Relaxed structures: Immm CsO(011) on P63/mmc MoTe2(0001)

6 cells of CsO(011) on 12 of MoTe2(0001), with [11-1] along [1-210]; the film is strained by +4.5% and −1.0% in the plane and −1.0% along its normal. The learned potential PET-MAD placed the film on the substrate, for up to three pairs of terminations. DFT then relaxed up to 6 Å on each side of the interface, with the rest of the substrate held and the rest of the film rigid, and the same atoms of each slab alone.

The interface (48 Cs, 48 Mo, 48 O and 96 Te atoms), relaxed in r2SCAN+rVV10:
240
Lattice="-5.3187 -9.2123 0 10.6375 -6.1415 0 0 0 60.48" pbc="T T F"
Te 1.768 -11.26 7.536
Te 5.314 -11.26 7.536
Te -3.551 -8.189 7.536
Te -0.005 -8.189 7.536
Te 3.541 -8.189 7.536
Te 7.087 -8.189 7.536
Te -1.778 -5.118 7.536
Te 1.768 -5.118 7.536
Te 5.314 -5.118 7.536
Te 8.86 -5.118 7.536
Te -0.005 -2.047 7.536
Te 3.541 -2.047 7.536
Mo 5.312 -13.306 9.326
Mo -0.007 -10.235 9.326
Mo 3.539 -10.235 9.326
Mo 7.085 -10.235 9.326
Mo -1.78 -7.164 9.326
Mo 1.766 -7.164 9.326
Mo 5.312 -7.164 9.326
Mo 8.858 -7.164 9.326
Mo -0.007 -4.094 9.326
Mo 3.539 -4.094 9.326
Mo 7.085 -4.094 9.326
Mo 1.766 -1.023 9.326
Te 1.767 -11.26 11.12
Te 5.313 -11.26 11.12
Te -3.552 -8.189 11.12
Te -0.006 -8.189 11.12
Te 3.54 -8.189 11.12
Te 7.086 -8.189 11.12
Te -1.779 -5.118 11.12
Te 1.767 -5.118 11.12
Te 5.313 -5.118 11.12
Te 8.859 -5.118 11.12
Te -0.006 -2.047 11.12
Te 3.54 -2.047 11.12
Te 5.319 -13.307 14.597
Te 0 -10.236 14.597
Te 3.546 -10.236 14.597
Te 7.092 -10.236 14.597
Te -1.773 -7.165 14.597
Te 1.773 -7.165 14.597
Te 5.319 -7.165 14.597
Te 8.865 -7.165 14.597
Te 0 -4.094 14.597
Te 3.546 -4.094 14.597
Te 7.092 -4.094 14.597
Te 1.773 -1.024 14.597
Mo 1.773 -11.26 16.393
Mo 5.319 -11.26 16.393
Mo -3.546 -8.189 16.393
Mo 0 -8.189 16.393
Mo 3.546 -8.189 16.393
Mo 7.092 -8.189 16.393
Mo -1.773 -5.118 16.393
Mo 1.773 -5.118 16.393
Mo 5.319 -5.118 16.393
Mo 8.865 -5.118 16.393
Mo 0 -2.047 16.393
Mo 3.546 -2.047 16.393
Te 5.319 -13.307 18.188
Te 0 -10.236 18.188
Te 3.546 -10.236 18.188
Te 7.092 -10.236 18.188
Te -1.773 -7.165 18.188
Te 1.773 -7.165 18.188
Te 5.319 -7.165 18.188
Te 8.865 -7.165 18.188
Te 0 -4.094 18.188
Te 3.546 -4.094 18.188
Te 7.092 -4.094 18.188
Te 1.773 -1.024 18.188
Te 1.773 -11.26 21.717
Te 5.319 -11.26 21.717
Te -3.546 -8.189 21.717
Te 0 -8.189 21.717
Te 3.546 -8.189 21.717
Te 7.092 -8.189 21.717
Te -1.773 -5.118 21.717
Te 1.773 -5.118 21.717
Te 5.319 -5.118 21.717
Te 8.865 -5.118 21.717
Te 0 -2.047 21.717
Te 3.546 -2.047 21.717
Mo 5.319 -13.307 23.512
Mo 0 -10.236 23.512
Mo 3.546 -10.236 23.512
Mo 7.092 -10.236 23.512
Mo -1.773 -7.165 23.512
Mo 1.773 -7.165 23.512
Mo 5.319 -7.165 23.512
Mo 8.865 -7.165 23.512
Mo 0 -4.094 23.512
Mo 3.546 -4.094 23.512
Mo 7.092 -4.094 23.512
Mo 1.773 -1.024 23.512
Te 1.773 -11.26 25.308
Te 5.319 -11.26 25.308
Te -3.546 -8.189 25.308
Te 0 -8.189 25.308
Te 3.546 -8.189 25.308
Te 7.092 -8.189 25.308
Te -1.773 -5.118 25.308
Te 1.773 -5.118 25.308
Te 5.319 -5.118 25.308
Te 8.865 -5.118 25.308
Te 0 -2.047 25.308
Te 3.546 -2.047 25.308
Te 1.777 -13.305 28.781
Te 5.336 -13.309 28.777
Te -3.528 -10.238 28.788
Te 0.004 -10.237 28.803
Te 3.549 -10.238 28.786
Te 7.092 -10.248 28.773
Te -1.764 -7.178 28.795
Te 1.774 -7.172 28.797
Te 5.309 -7.166 28.773
Te 8.878 -7.171 28.767
Te 0.013 -4.105 28.782
Te 3.545 -4.092 28.789
Mo 3.564 -14.332 30.563
Mo 1.786 -11.259 30.588
Mo 5.318 -11.267 30.581
Mo -3.545 -8.196 30.592
Mo 0.008 -8.191 30.603
Mo 3.55 -8.195 30.589
Mo 7.089 -8.191 30.555
Mo -1.77 -5.121 30.575
Mo 1.784 -5.124 30.591
Mo 5.316 -5.122 30.576
Mo 0.016 -2.051 30.572
Mo 3.547 -2.054 30.6
Te 7.096 -10.224 32.347
Te 8.864 -7.175 32.328
Te 7.107 -4.115 32.344
Te 5.319 -13.313 32.379
Te 0.011 -10.248 32.383
Te 3.557 -10.243 32.386
Te -1.777 -7.157 32.375
Te 1.783 -7.166 32.391
Te 5.337 -7.166 32.358
Te -0.005 -4.094 32.358
Te 3.558 -4.103 32.387
Te 1.772 -1.03 32.389
Cs 1.289 -12.434 36.022
Cs 6.592 -11.498 35.981
Cs -1.377 -8.917 35.975
Cs 3.904 -7.918 35.952
Cs 1.335 -4.304 35.99
Cs 9.332 -6.809 36.055
O 3.748 -10.768 36.806
O -4.217 -8.205 36.814
O 1.098 -7.191 36.793
O 6.451 -6.126 36.779
O -1.531 -3.582 36.781
O 3.76 -2.573 36.805
O 4.605 -10.142 37.826
O -3.361 -7.583 37.836
O 1.947 -6.579 37.829
O 7.263 -5.527 37.849
O -0.701 -2.987 37.838
O -0.728 -11.166 37.85
Cs 4.382 -13.051 38.45
Cs 1.714 -9.476 38.444
Cs 7.035 -8.457 38.395
Cs -0.938 -5.897 38.413
Cs 4.386 -4.895 38.417
Cs 1.73 -1.297 38.443
Cs -0.686 -11.092 40.886
Cs 4.633 -10.069 40.886
Cs -3.345 -7.51 40.886
Cs 1.974 -6.486 40.886
Cs 7.292 -5.462 40.886
Cs -0.686 -2.904 40.886
O 4.448 -12.93 41.492
O 1.788 -9.347 41.492
O 7.107 -8.324 41.492
O -0.871 -5.765 41.492
O 4.448 -4.741 41.492
O 1.788 -1.159 41.492
O 5.234 -12.362 42.644
O -2.745 -9.803 42.644
O 2.574 -8.78 42.644
O 7.893 -7.756 42.644
O -0.085 -5.197 42.644
O 5.234 -4.173 42.644
Cs 2.387 -11.649 43.252
Cs 7.705 -10.625 43.252
Cs -0.273 -8.066 43.252
Cs 5.046 -7.043 43.252
Cs 10.365 -6.019 43.252
Cs 2.387 -3.46 43.252
Cs 5.333 -12.304 45.694
Cs -2.645 -9.745 45.694
Cs 2.674 -8.721 45.694
Cs 7.993 -7.698 45.694
Cs 0.015 -5.139 45.694
Cs 5.333 -4.115 45.694
O 5.148 -15.165 46.3
O 2.489 -11.583 46.3
O 7.807 -10.559 46.3
O -0.171 -8 46.3
O 5.148 -6.976 46.3
O 2.489 -3.394 46.3
O 3.275 -11.015 47.452
O -4.704 -8.456 47.452
O 0.615 -7.433 47.452
O 5.934 -6.409 47.452
O -2.044 -3.85 47.452
O 3.274 -2.826 47.452
Cs 3.087 -13.884 48.06
Cs 0.427 -10.302 48.06
Cs 5.746 -9.278 48.06
Cs -2.232 -6.719 48.06
Cs 3.087 -5.696 48.06
Cs 0.428 -2.113 48.06
Cs 3.349 -10.922 50.522
Cs -4.63 -8.364 50.522
Cs 0.689 -7.34 50.522
Cs 6.008 -6.316 50.522
Cs -1.97 -3.757 50.522
Cs 3.349 -2.734 50.522
O 3.137 -13.831 51.142
O 0.477 -10.249 51.142
O 5.796 -9.225 51.142
O -2.182 -6.666 51.142
O 3.137 -5.643 51.142
O 0.477 -2.06 51.142
O 3.967 -13.216 52.236
O 1.307 -9.633 52.236
O 6.626 -8.609 52.236
O -1.352 -6.051 52.236
O 3.967 -5.027 52.236
O 1.307 -1.444 52.236
Cs 1.145 -12.498 52.945
Cs 6.464 -11.474 52.945
Cs -1.514 -8.915 52.945
Cs 3.805 -7.891 52.945
Cs 9.124 -6.868 52.945
Cs 1.146 -4.309 52.945

The strained slab of Immm CsO(011) alone (48 Cs and 48 O atoms), relaxed in r2SCAN+rVV10:
96
Lattice="-5.3187 -9.2123 0 10.6375 -6.1415 0 0 0 30.24" pbc="T T F"
Cs 1.272 -12.481 6.686
Cs 6.587 -11.459 6.685
Cs -1.389 -8.9 6.686
Cs 3.927 -7.877 6.686
Cs 9.252 -6.85 6.686
Cs 1.271 -4.292 6.687
O 3.734 -10.762 7.373
O -4.244 -8.203 7.374
O 1.075 -7.18 7.374
O 6.397 -6.154 7.371
O -1.581 -3.595 7.372
O 3.735 -2.573 7.375
O -0.721 -11.158 8.424
O 4.597 -10.134 8.422
O -3.38 -7.574 8.422
O 1.938 -6.552 8.424
O 7.258 -5.527 8.423
O -0.721 -2.968 8.424
Cs 4.373 -13.047 9.092
Cs 1.713 -9.465 9.092
Cs 7.033 -8.44 9.088
Cs -0.947 -5.881 9.089
Cs 4.375 -4.86 9.09
Cs 1.714 -1.275 9.092
Cs -0.692 -11.077 11.534
Cs 4.627 -10.053 11.534
Cs -3.351 -7.494 11.534
Cs 1.968 -6.471 11.534
Cs 7.286 -5.447 11.534
Cs -0.692 -2.888 11.534
O 4.442 -12.914 12.14
O 1.782 -9.332 12.14
O 7.101 -8.308 12.14
O -0.877 -5.749 12.14
O 4.442 -4.726 12.14
O 1.782 -1.143 12.14
O 5.228 -12.347 13.292
O -2.75 -9.788 13.292
O 2.568 -8.764 13.292
O 7.887 -7.741 13.292
O -0.091 -5.182 13.292
O 5.228 -4.158 13.292
Cs 2.381 -11.634 13.899
Cs 7.7 -10.61 13.899
Cs -0.279 -8.051 13.899
Cs 5.04 -7.027 13.899
Cs 10.359 -6.004 13.899
Cs 2.381 -3.445 13.899
Cs 5.327 -12.289 16.341
Cs -2.651 -9.73 16.341
Cs 2.668 -8.706 16.341
Cs 7.987 -7.682 16.341
Cs 0.009 -5.123 16.341
Cs 5.327 -4.1 16.341
O 5.142 -15.15 16.948
O 2.483 -11.567 16.948
O 7.802 -10.544 16.948
O -0.176 -7.985 16.948
O 5.142 -6.961 16.948
O 2.483 -3.379 16.948
O 3.269 -11 18.1
O -4.709 -8.441 18.1
O 0.609 -7.417 18.1
O 5.928 -6.394 18.1
O -2.05 -3.834 18.1
O 3.269 -2.811 18.1
Cs 3.081 -13.869 18.707
Cs 0.422 -10.286 18.707
Cs 5.74 -9.263 18.707
Cs -2.238 -6.704 18.707
Cs 3.081 -5.68 18.707
Cs 0.422 -2.098 18.707
Cs 3.343 -10.907 21.169
Cs -4.635 -8.348 21.169
Cs 0.683 -7.324 21.169
Cs 6.002 -6.301 21.169
Cs -1.976 -3.742 21.169
Cs 3.343 -2.718 21.169
O 3.131 -13.816 21.789
O 0.471 -10.233 21.789
O 5.79 -9.21 21.789
O -2.188 -6.651 21.789
O 3.131 -5.627 21.789
O 0.471 -2.045 21.789
O 3.961 -13.2 22.884
O 1.302 -9.618 22.884
O 6.62 -8.594 22.884
O -1.358 -6.035 22.884
O 3.961 -5.011 22.884
O 1.302 -1.429 22.884
Cs 1.14 -12.482 23.592
Cs 6.458 -11.459 23.592
Cs -1.52 -8.9 23.592
Cs 3.799 -7.876 23.592
Cs 9.118 -6.852 23.592
Cs 1.14 -4.293 23.592
